Relaxed structures from a DFT study of SiI3OCH(CH3)2 adsorbed on Si/Ti-terminated C54-TiSi2(131) (axes a < b < c)

They can include metastable forms and reference structures, such as a clean host or a free molecule. Learned potentials proposed many of the starting structures, and made any amorphous part.

A slab (C3H7I3OSi49Ti24), relaxed in rev-vdW-DF2 with the first 36 atoms held:
87
Lattice="11.2998 0 0 -0.3276 9.7828 0 0 0 27.5" pbc="T T F"
Ti 2.534 0.134 6.02
Si -0.004 1.211 6
Si 8.731 2.317 6.04
Ti 6.192 3.394 6.02
Si 3.653 4.472 6
Si 1.088 5.578 6.04
Ti 9.849 6.655 6.02
Si 7.311 7.733 6
Si 4.746 8.839 6.04
Si 6.667 0.95 6.575
Si 4.103 2.057 6.615
Ti 1.564 3.134 6.595
Si 10.325 4.211 6.575
Si 7.76 5.317 6.615
Ti 5.221 6.395 6.595
Si 2.682 7.472 6.575
Si 0.117 8.578 6.615
Ti 8.879 9.656 6.595
Si 4.083 0.167 8.302
Si 1.518 1.274 8.342
Ti 10.279 2.351 8.322
Si 7.74 3.428 8.302
Si 5.175 4.535 8.342
Ti 2.636 5.612 8.322
Si 0.098 6.689 8.302
Si 8.832 7.796 8.342
Ti 6.294 8.873 8.322
Si 8.189 1.013 8.918
Ti 5.651 2.09 8.898
Si 3.112 3.168 8.878
Si 0.547 4.274 8.918
Ti 9.308 5.351 8.898
Si 6.769 6.428 8.878
Si 4.204 7.535 8.918
Ti 1.666 8.612 8.898
Si 10.427 9.69 8.878
Ti 3.06 1.331 10.636
Si 0.527 2.389 10.623
Si 4.175 5.661 10.612
Ti 10.379 7.826 10.625
Si 7.835 8.909 10.636
Si 5.599 0.232 10.674
Si 9.247 3.513 10.705
Ti 6.707 4.586 10.69
Si 1.61 6.777 10.671
Ti 9.74 1.035 11.222
Si 7.169 2.099 11.184
Ti 2.085 4.324 11.18
Si 10.878 5.401 11.184
Ti 5.751 7.551 11.227
Si 3.236 8.67 11.185
Si 0.634 9.773 11.245
Si 4.597 3.276 11.253
Si 8.276 6.524 11.283
Si 4.621 1.318 12.808
Si 2.002 2.504 12.916
Ti 10.811 3.563 12.877
Ti 3.148 6.797 12.874
Si 0.684 7.821 12.885
Si 9.345 8.927 12.859
Si 8.297 4.634 13.017
Si 5.611 5.717 12.963
Ti 7.107 0.318 13.162
Si 8.702 2.256 13.328
Si 0.033 1.035 13.387
Ti 2.525 0.033 13.49
Si 3.558 4.327 13.472
Si 1.108 5.39 13.535
Ti 9.876 6.533 13.459
Si 7.31 7.529 13.488
Si 4.691 8.655 13.477
Ti 6.163 3.255 13.557
Si 5.971 1.071 15.59
O 6.06 2.814 15.581
I 8.948 0.606 15.661
H 6.033 4.843 15.854
I 3.119 0.796 16.023
C 6.074 3.973 16.536
H 8.238 3.973 16.585
H 3.924 3.934 16.78
C 7.389 3.984 17.285
C 4.832 3.958 17.4
H 7.447 4.906 17.883
H 7.472 3.122 17.961
H 4.813 4.881 17.999
I 6.189 0.254 18.052
H 4.828 3.098 18.084

A slab (C3H7I3OSi49Ti24), relaxed in rev-vdW-DF2 with the first 36 atoms held:
87
Lattice="11.2998 0 0 -0.3276 9.7828 0 0 0 27.5" pbc="T T F"
Ti 2.534 0.134 6.02
Si -0.004 1.211 6
Si 8.731 2.317 6.04
Ti 6.192 3.394 6.02
Si 3.653 4.472 6
Si 1.088 5.578 6.04
Ti 9.849 6.655 6.02
Si 7.311 7.733 6
Si 4.746 8.839 6.04
Si 6.667 0.95 6.575
Si 4.103 2.057 6.615
Ti 1.564 3.134 6.595
Si 10.325 4.211 6.575
Si 7.76 5.317 6.615
Ti 5.221 6.395 6.595
Si 2.682 7.472 6.575
Si 0.117 8.578 6.615
Ti 8.879 9.656 6.595
Si 4.083 0.167 8.302
Si 1.518 1.274 8.342
Ti 10.279 2.351 8.322
Si 7.74 3.428 8.302
Si 5.175 4.535 8.342
Ti 2.636 5.612 8.322
Si 0.098 6.689 8.302
Si 8.832 7.796 8.342
Ti 6.294 8.873 8.322
Si 8.189 1.013 8.918
Ti 5.651 2.09 8.898
Si 3.112 3.168 8.878
Si 0.547 4.274 8.918
Ti 9.308 5.351 8.898
Si 6.769 6.428 8.878
Si 4.204 7.535 8.918
Ti 1.666 8.612 8.898
Si 10.427 9.69 8.878
Si 0.523 2.394 10.615
Si 4.179 5.646 10.641
Si 7.829 8.913 10.626
Si 5.603 0.249 10.678
Ti 3.043 1.306 10.668
Si 9.238 3.512 10.68
Ti 6.719 4.591 10.661
Si 1.609 6.778 10.68
Ti 10.358 7.859 10.656
Ti 9.738 1.047 11.167
Si 7.229 2.142 11.201
Si 4.654 3.216 11.203
Si 10.844 5.402 11.167
Ti 5.746 7.566 11.201
Si 3.238 8.644 11.189
Si 0.943 0.008 11.255
Ti 2.081 4.303 11.3
Si 8.263 6.527 11.302
Ti 7.126 0.277 12.891
Si 4.67 1.289 12.913
Ti 10.767 3.491 12.87
Si 8.343 4.543 12.887
Si 0.639 7.865 12.853
Si 1.942 2.401 12.993
Si 5.715 5.738 12.953
Ti 3.147 6.779 12.953
Si 9.289 9.035 12.955
Si 3.759 4.15 13.285
Si 0.889 5.455 13.372
Si 8.798 2.025 13.524
Ti 9.826 6.576 13.534
Si 7.26 7.597 13.504
Si 4.759 8.652 13.49
Ti 2.213 9.75 13.475
Si 11.243 1.024 13.566
Ti 6.21 3.265 13.587
Si 1.415 8.633 15.694
I 2.738 6.088 15.761
I 6.182 3.516 16.208
I 10.322 7.409 16.171
O 1.801 9.317 17.11
H 4.586 0.138 17.838
H 4.138 8.138 17.878
C 3.834 9.067 18.385
C 2.319 9.174 18.453
H 1.904 7.054 18.684
H 2.368 0.334 18.953
C 1.652 8.01 19.166
H 0.559 8.125 19.173
H 4.256 9.061 19.401
H 2 7.968 20.209

A slab (C3H7I3OSi49Ti24), relaxed in rev-vdW-DF2 with the first 36 atoms held:
87
Lattice="11.2998 0 0 -0.3276 9.7828 0 0 0 27.5" pbc="T T F"
Ti 2.534 0.134 6.02
Si -0.004 1.211 6
Si 8.731 2.317 6.04
Ti 6.192 3.394 6.02
Si 3.653 4.472 6
Si 1.088 5.578 6.04
Ti 9.849 6.655 6.02
Si 7.311 7.733 6
Si 4.746 8.839 6.04
Si 6.667 0.95 6.575
Si 4.103 2.057 6.615
Ti 1.564 3.134 6.595
Si 10.325 4.211 6.575
Si 7.76 5.317 6.615
Ti 5.221 6.395 6.595
Si 2.682 7.472 6.575
Si 0.117 8.578 6.615
Ti 8.879 9.656 6.595
Si 4.083 0.167 8.302
Si 1.518 1.274 8.342
Ti 10.279 2.351 8.322
Si 7.74 3.428 8.302
Si 5.175 4.535 8.342
Ti 2.636 5.612 8.322
Si 0.098 6.689 8.302
Si 8.832 7.796 8.342
Ti 6.294 8.873 8.322
Si 8.189 1.013 8.918
Ti 5.651 2.09 8.898
Si 3.112 3.168 8.878
Si 0.547 4.274 8.918
Ti 9.308 5.351 8.898
Si 6.769 6.428 8.878
Si 4.204 7.535 8.918
Ti 1.666 8.612 8.898
Si 10.427 9.69 8.878
Si 0.516 2.385 10.626
Ti 10.359 7.852 10.644
Si 7.84 8.912 10.623
Si 5.601 0.254 10.688
Ti 3.051 1.318 10.681
Si 9.245 3.521 10.689
Ti 6.703 4.594 10.673
Si 4.172 5.649 10.671
Si 1.644 6.769 10.68
Ti 9.738 1.037 11.174
Si 7.221 2.153 11.204
Ti 2.079 4.284 11.196
Si 10.895 5.409 11.182
Ti 5.771 7.558 11.161
Si 3.246 8.648 11.211
Si 0.952 0.001 11.254
Si 4.611 3.251 11.311
Si 8.267 6.521 11.272
Si 0.62 7.819 12.793
Ti 7.157 0.279 12.883
Si 4.673 1.275 12.912
Ti 10.781 3.522 12.877
Si 8.325 4.522 12.886
Si 1.975 2.444 12.991
Si 5.636 5.765 12.975
Ti 3.11 6.861 13.045
Si 9.305 8.995 12.96
Si 3.571 4.315 13.428
Si 11.236 1.05 13.473
Si 8.778 2.068 13.523
Si 1.032 5.391 13.497
Ti 9.859 6.518 13.457
Si 7.301 7.566 13.504
Si 4.888 8.596 13.464
Ti 2.216 9.739 13.512
Ti 6.176 3.287 13.6
I 2.25 8.059 15.744
Si 10.626 7.337 15.809
I 6.209 3.451 16.212
O 10.731 6.102 16.869
I 9.902 9.393 17.085
H 10.478 3.765 18.096
H 8.923 4.639 18.092
C 10.668 5.909 18.304
H 1.378 5.113 18.385
C 9.925 4.605 18.542
H 10.098 6.754 18.729
H 1.278 6.872 18.686
C 0.782 5.907 18.86
H 9.819 4.421 19.621
H 0.759 5.726 19.945
